Relaxed structures: SrWO4

The outermost plane of O on both faces of a (010) film of SrWO4 was replaced by S or Se. The film has 24 atoms in its cell. They relaxed, at the in-plane lattice that an earlier step gave it.

A (010) film of SrWO4, about 12 Å thick (on the ordered crystal's own axes), relaxed in PBEsol (our DFT code):
24
Lattice="5.3327 -0.0002 0 -0.4529 5.3497 0 0 0 23.7705" pbc="T T F"
O 2.343 1.921 6.596
O -0.129 3.429 6.596
Sr 4 0 7.463
W 1.107 2.675 7.612
O 0.342 1.296 8.502
O 1.871 4.054 8.502
O 2.954 1.606 9.551
O 4.593 3.743 9.551
Sr 1.333 0 10.43
W 3.773 2.675 10.711
O 4.969 1.505 11.499
O 2.578 3.844 11.499
O 2.302 1.505 12.271
O -0.089 3.844 12.271
W 1.107 2.675 13.059
Sr 4 0 13.34
O 0.287 1.606 14.219
O 1.926 3.743 14.219
O 3.008 1.296 15.269
O 4.538 4.053 15.269
W 3.773 2.675 16.158
Sr 1.333 0 16.307
O 5.009 1.921 17.174
O 2.537 3.428 17.174

A (010) film of SrWO4, about 12 Å thick (on the ordered crystal's own axes), relaxed in r2SCAN (VASP):
24
Lattice="5.3327 -0.0002 0 -0.4529 5.3497 0 0 0 23.7705" pbc="T T F"
O 2.347 1.919 6.524
O -0.133 3.43 6.524
Sr 4 0 7.35
W 1.107 2.675 7.549
O 0.341 1.294 8.44
O 1.873 4.056 8.44
O 2.938 1.616 9.514
O 4.608 3.734 9.514
Sr 1.333 0 10.407
W 3.773 2.675 10.679
O 4.956 1.501 11.482
O 2.591 3.849 11.482
O 2.289 1.501 12.288
O -0.076 3.849 12.288
W 1.107 2.675 13.092
Sr 4 0 13.363
O 0.271 1.616 14.256
O 1.942 3.734 14.256
O 3.007 1.293 15.33
O 4.539 4.056 15.33
W 3.773 2.675 16.222
Sr 1.333 0 16.42
O 5.013 1.919 17.247
O 2.533 3.43 17.247

A (010) film of SrWO4, about 12 Å thick (on the ordered crystal's own axes), with S for the outermost O, relaxed in PBEsol (our DFT code):
24
Lattice="5.3327 -0.0002 0 -0.4529 5.3497 0 0 0 23.576" pbc="T T F"
S 2.524 1.788 5.828
S 5.022 3.561 5.828
W 1.107 2.675 7.22
Sr 4 0 7.574
O 0.446 1.374 8.265
O 1.767 3.976 8.265
O 3.121 1.508 9.55
O 4.425 3.841 9.55
Sr 1.333 0 10.274
W 3.773 2.675 10.724
O 5.128 1.54 11.401
O 2.418 3.81 11.401
O 2.462 1.54 12.175
O -0.249 3.81 12.175
W 1.107 2.675 12.852
Sr 4 0 13.302
O 0.454 1.509 14.026
O 1.759 3.841 14.026
O 3.112 1.374 15.311
O 4.434 3.976 15.311
Sr 1.333 0 16.002
W 3.773 2.675 16.356
S -0.142 1.788 17.748
S 2.356 3.561 17.748

A (010) film of SrWO4, about 12 Å thick (on the ordered crystal's own axes), with S for the outermost O, relaxed in r2SCAN (VASP):
24
Lattice="5.3327 -0.0002 0 -0.4529 5.3497 0 0 0 23.576" pbc="T T F"
S 2.501 1.748 5.735
S -0.288 3.601 5.735
W 1.107 2.675 7.125
Sr 4 0 7.523
O 0.446 1.39 8.199
O 1.767 3.96 8.199
O 3.127 1.507 9.531
O 4.419 3.842 9.531
Sr 1.333 0 10.239
W 3.773 2.675 10.714
O 5.139 1.541 11.392
O 2.407 3.808 11.392
O 2.473 1.541 12.184
O -0.26 3.808 12.184
W 1.107 2.675 12.862
Sr 4 0 13.337
O 0.46 1.507 14.045
O 1.753 3.843 14.045
O 3.112 1.39 15.377
O 4.434 3.959 15.377
Sr 1.333 0 16.053
W 3.773 2.675 16.451
S 5.168 1.748 17.841
S 2.379 3.601 17.841

A (010) film of SrWO4, about 12 Å thick (on the ordered crystal's own axes), with Se for the outermost O, relaxed in PBEsol (our DFT code):
24
Lattice="5.3327 -0.0002 0 -0.4529 5.3497 0 0 0 23.576" pbc="T T F"
Se 2.526 1.666 5.62
Se 5.02 3.683 5.62
W 1.107 2.675 7.134
Sr 4 0 7.621
O 0.44 1.408 8.215
O 1.773 3.942 8.215
O 3.133 1.5 9.564
O 4.413 3.85 9.564
Sr 1.333 0 10.251
W 3.773 2.675 10.737
O 5.151 1.544 11.394
O 2.395 3.805 11.394
O 2.484 1.544 12.182
O -0.271 3.805 12.182
W 1.107 2.675 12.839
Sr 4 0 13.325
O 0.467 1.5 14.012
O 1.747 3.85 14.012
O 3.106 1.408 15.361
O 4.44 3.942 15.361
Sr 1.333 0 15.954
W 3.773 2.675 16.442
Se -0.14 1.666 17.956
Se 2.354 3.683 17.956

A (010) film of SrWO4, about 12 Å thick (on the ordered crystal's own axes), with Se for the outermost O, relaxed in r2SCAN (VASP):
24
Lattice="5.3327 -0.0002 0 -0.4529 5.3497 0 0 0 23.576" pbc="T T F"
Se 2.509 1.632 5.534
Se -0.295 3.718 5.534
W 1.107 2.675 7.041
Sr 4 0 7.574
O 0.444 1.42 8.15
O 1.769 3.929 8.15
O 3.141 1.498 9.546
O 4.405 3.852 9.546
Sr 1.333 0 10.215
W 3.773 2.675 10.728
O 5.162 1.547 11.384
O 2.384 3.803 11.384
O 2.496 1.547 12.192
O -0.283 3.803 12.192
W 1.107 2.675 12.848
Sr 4 0 13.361
O 0.474 1.498 14.03
O 1.739 3.852 14.03
O 3.111 1.42 15.426
O 4.436 3.929 15.426
Sr 1.333 0 16.002
W 3.773 2.675 16.535
Se 5.175 1.632 18.042
Se 2.371 3.717 18.042
